Relaxed surfaces of SrNiH3 (Pm-3m)

Miller indices refer to the conventional cell with roughly a = 3.7 Å. A slab's termination, or an adsorbate's site, needn't be the most stable one. Unless it was free, the lattice is the bulk crystal's, which may come from another functional.

A (110) slab (18 H, 6 Ni and 6 Sr atoms), relaxed in r2SCAN:
30
Lattice="3.6553 0 0 0 5.1693 0 0 0 30.9079" pbc="T T F"
H 1.828 1.07 7.81
Sr 0 2.592 8.664
H 0 0.034 9.014
Ni 1.828 0.109 9.074
H 1.828 3.98 10.06
H 1.828 1.42 10.238
H 0 2.643 11.343
Ni 1.828 2.69 11.297
Sr 0 0.044 11.547
H 1.828 3.698 12.575
H 1.828 1.08 13.061
Sr 0 2.57 14.052
H 0 5.151 14.236
Ni 1.828 0.019 14.279
H 1.828 3.927 15.381
H 1.828 1.342 15.527
Ni 1.828 2.604 16.629
H 0 2.566 16.672
Sr 0 5.155 16.856
H 1.828 3.665 17.847
H 1.828 1.113 18.333
Sr 0 2.628 19.361
H 0 0.059 19.565
Ni 1.828 0.106 19.611
H 1.828 4.004 20.67
H 1.828 1.396 20.848
Ni 1.828 2.694 21.834
H 0 2.619 21.894
Sr 0 0.007 22.244
H 1.828 3.654 23.098

A (110) slab (18 H, 6 Ni and 6 Sr atoms), relaxed in r2SCAN with the first 10 atoms held:
30
Lattice="3.6553 0 0 0 5.1693 0 0 0 29.6156" pbc="T T F"
H 0 0 12.869
Ni 1.828 0 12.869
Sr 0 2.585 12.869
H 1.828 1.292 14.162
H 1.828 3.877 14.162
Sr 0 0 15.454
H 0 2.585 15.454
Ni 1.828 2.585 15.454
H 1.828 1.292 16.746
H 1.828 3.877 16.746
Sr 0 2.585 7.559
H 0 0 7.696
Ni 1.828 0 7.958
H 1.828 1.36 8.988
H 1.828 3.809 8.988
Sr 0 0 10.288
H 0 2.585 10.254
Ni 1.828 2.585 10.252
H 1.828 1.296 11.586
H 1.828 3.874 11.586
Ni 1.828 0 18.05
Sr 0 2.585 18.016
H 0 0 18.097
H 1.828 1.319 19.328
H 1.828 3.85 19.328
H 0 2.585 20.478
Ni 1.828 2.585 20.499
Sr 0 0 20.857
H 1.828 1.468 21.608
H 1.828 3.701 21.608

A (211) slab (21 H, 7 Ni and 7 Sr atoms), relaxed in r2SCAN:
35
Lattice="5.1693 0 0 0 6.3311 0 0 0 25.8458" pbc="T T F"
H 0.899 6.274 7.794
Sr 0.042 2.262 8.353
H 2.635 2.258 8.626
Ni 0.093 5.342 8.761
H 4.089 4.349 9.238
H 1.345 4.179 9.295
Sr 2.593 6.313 9.781
Ni 2.583 3.152 9.952
H 5.131 0.097 10.051
H 1.207 2.069 10.714
H 3.85 2.153 10.663
H 2.608 4.132 11.325
Ni 5.154 1.1 11.405
Sr 0.022 4.233 11.469
H 3.86 0.003 12.162
H 1.375 6.296 12.188
Sr 2.57 2.11 12.923
H 5.149 2.11 12.923
Ni 2.596 5.276 12.923
H 3.86 4.218 13.684
H 1.375 4.256 13.657
Ni 5.154 3.121 14.441
Sr 0.022 6.318 14.377
H 2.608 0.088 14.52
H 1.207 2.152 15.132
H 3.85 2.067 15.183
H 5.131 4.124 15.795
Ni 2.583 1.069 15.893
Sr 2.593 4.239 16.065
H 1.345 0.042 16.551
H 4.089 6.202 16.608
Ni 0.093 5.209 17.085
H 2.635 1.963 17.22
Sr 0.042 1.959 17.493
H 0.899 4.278 18.052

A (221) slab (54 H, 18 Ni and 18 Sr atoms), relaxed in r2SCAN:
90
Lattice="5.1693 0 0 0 15.5079 0 0 0 26.3658" pbc="T T F"
H 4.095 4.725 7.856
H 1.372 12.297 7.88
Sr 2.597 2.681 8.044
H 0.076 2.761 8.318
Sr 0.005 10.234 8.314
H 3.682 0.327 8.375
Ni 5.042 1.13 8.387
H 2.611 10.514 8.373
H 1.369 0.595 8.848
Ni 5.104 4.305 9.015
Ni 2.47 11.962 8.967
H 1.186 8.193 9.064
H 4.018 8.174 9.123
Sr 2.604 6.146 9.295
H 2.565 13.5 9.335
Sr 0.007 13.864 9.316
H 0.014 5.89 9.52
Ni 2.722 0.299 9.828
H 3.729 11.692 9.928
H 1.226 3.971 9.984
H 3.799 3.911 10.147
Ni 0.027 7.753 10.133
H 1.171 11.594 10.208
H 2.594 1.884 10.602
Sr 2.592 9.475 10.733
H 5.165 9.602 10.823
Sr 0.026 1.768 10.877
H 3.673 15.227 10.999
Ni 2.57 3.54 11.193
H 1.221 7.337 11.253
H 3.852 7.294 11.342
Ni 0.034 11.209 11.384
H 1.074 15 11.531
H 2.599 5.238 11.815
H 0.005 12.877 11.947
Sr 2.595 13.006 11.874
Sr 0.012 5.172 11.982
H 1.516 3.142 12.384
Ni 2.55 6.91 12.419
H 3.956 10.843 12.496
H 1.394 10.783 12.646
Ni 0.049 14.556 12.671
H 4.04 2.999 12.777
Sr 2.595 0.876 13.11
H 2.606 8.566 13.066
H 0.022 0.911 13.299
Sr 0.011 8.601 13.256
H 1.456 6.478 13.589
Ni 2.634 10.429 13.695
H 3.979 14.202 13.719
Ni 5.134 2.567 13.946
H 1.371 14.142 13.87
H 4.101 6.335 13.982
Sr 2.597 4.305 14.384
H 2.59 12.108 14.418
Sr 0.011 11.979 14.491
H 0.014 4.239 14.55
H 3.659 9.985 14.835
H 1.267 2.183 15.024
Ni 2.619 13.776 14.981
H 3.806 2.14 15.112
Ni 5.155 5.937 15.173
H 1.089 9.758 15.367
Sr 2.611 7.709 15.489
H 2.581 15.383 15.542
Sr 0.007 0.002 15.633
H 0.009 7.593 15.764
Ni 2.612 1.724 16.233
H 1.214 5.566 16.219
H 3.756 13.391 16.158
H 3.811 5.506 16.382
H 1.144 13.293 16.437
Ni 0.137 9.178 16.538
H 2.598 3.587 16.845
H 5.149 11.485 17.031
Sr 0.019 3.331 17.071
Sr 2.592 11.121 17.05
H 1.434 1.304 17.243
H 3.771 1.284 17.302
Ni 2.519 5.172 17.351
Ni 5.054 13.023 17.399
H 3.954 8.882 17.517
H 2.661 6.716 18.048
Ni 2.457 8.347 17.979
H 1.098 9.15 17.991
H 0.026 14.471 17.992
Sr 2.59 14.751 18.052
Sr 0.013 6.796 18.322
H 1.51 4.753 18.51
H 3.957 12.688 18.486

A (111) slab (36 H, 12 Ni and 12 Sr atoms), relaxed in r2SCAN:
60
Lattice="5.1693 0 0 0 8.9535 0 0 0 28.0622" pbc="T T F"
H 0 7.458 8.327
Ni 0 0.079 8.385
Sr 2.585 7.549 8.566
Sr 0 3.158 8.67
H 1.329 0.953 8.762
H 3.84 0.953 8.762
H 2.585 3.033 8.824
H 1.161 5.434 8.886
H 4.008 5.434 8.886
Ni 2.585 1.675 9.726
Ni 0 6.192 9.676
H 1.201 6.804 10.716
H 3.969 6.804 10.716
H 1.334 2.298 10.816
H 3.835 2.298 10.816
Sr 2.585 4.571 10.782
Sr 0 0.093 10.948
H 2.585 8.894 10.941
H 0 4.328 10.975
Ni 0 3.016 11.898
Ni 2.585 7.53 11.93
H 0 1.7 12.878
Sr 0 5.989 12.931
H 2.585 6.099 12.867
Sr 2.585 1.522 12.975
H 1.358 3.802 12.987
H 3.811 3.802 12.987
H 1.244 8.251 13.063
H 3.925 8.251 13.063
Ni 2.585 4.546 13.945
Ni 0 8.885 14.118
H 1.34 5.179 14.999
H 3.829 5.179 14.999
H 1.226 0.674 15.075
H 3.943 0.674 15.075
Sr 0 2.955 15.087
Sr 2.585 7.441 15.131
H 2.585 2.777 15.184
H 0 7.332 15.195
Ni 0 5.901 16.132
Ni 2.585 1.461 16.164
H 2.585 0.149 17.087
Sr 2.585 4.384 17.114
H 0 4.537 17.121
H 1.25 2.179 17.246
H 3.919 2.179 17.246
H 1.384 6.627 17.346
H 3.785 6.627 17.346
Sr 0 8.86 17.28
Ni 0 2.802 18.336
Ni 2.585 7.238 18.386
H 0 1.444 19.238
H 1.423 7.997 19.176
H 3.746 7.997 19.176
H 1.256 3.524 19.3
H 3.914 3.524 19.3
Sr 2.585 1.319 19.392
Sr 0 5.881 19.496
Ni 2.585 4.398 19.677
H 2.585 5.972 19.735
